Crystal record: Sc2SbF3 (P321)

Sc2SbF3 was modelled from Sc2AsF3 (P321; itself a randomly generated crystal) by replacing As by Sb.

Method
GPAW relaxed the cell in PBE, with GPAW's PBE PAW data sets, plane waves to 600 eV, Gaussian smearing of 0.02 eV. That geometry also served for LAK (VASP). A copy was also relaxed with the machine-learned potential SevenNet-0 and LDA (VASP).

Computing times, on virtual CPUs of a shared server
Method | k-points | One run
PBE (GPAW) | 7×7×5 | 12 min on 2 CPUs
LDA (VASP) | 7×7×5 | not given
LAK (VASP) | 7×7×5 | not given
SevenNet-0 | n/a | 1.2 s on 1 CPU
One run is the wall time to compute the 6-atom cell from scratch, at fixed geometry with those k-points, plus any analysis of its bands, orbitals and charges, which differs between methods.

In LDA, the valence edge lies off the points of symmetry and was only roughly located, which at times puts the hole mass 10% or more off.

Structure
The crystal is trigonal (P321). Its primitive cell in POSCAR format:
Sc2SbF3
1.0
4.5783 0 0
-2.2892 3.9649 0
0 0 6.0412
F Sc Sb
3 2 1
Direct
0 0.3519 0
0.3519 0 0
0.6481 0.6481 0
0.6667 0.3333 0.7742
0.3333 0.6667 0.2258
0 0 0.5

Sc has 3 F at 2.02 and 3 Sb at 3.12 Å.

Stability
At 0 K, SevenNet-0 finds no imaginary vibration in a supercell of 48 atoms.

Properties
Band gap (eV): LAK gives 1.43, LDA gives 0.90
Formation energy (eV/atom): PBE gives −2.683, SevenNet-0 gives −2.696, LDA gives −2.881
Volume per atom (Å³): PBE gives 18.28, SevenNet-0 gives 18.02, LDA gives 16.81
Bulk modulus (GPa): SevenNet-0 gives 47
Harmonic-mean electron mass (m_e): LDA gives 0.882
Harmonic-mean hole mass (m_e): LDA gives 0.45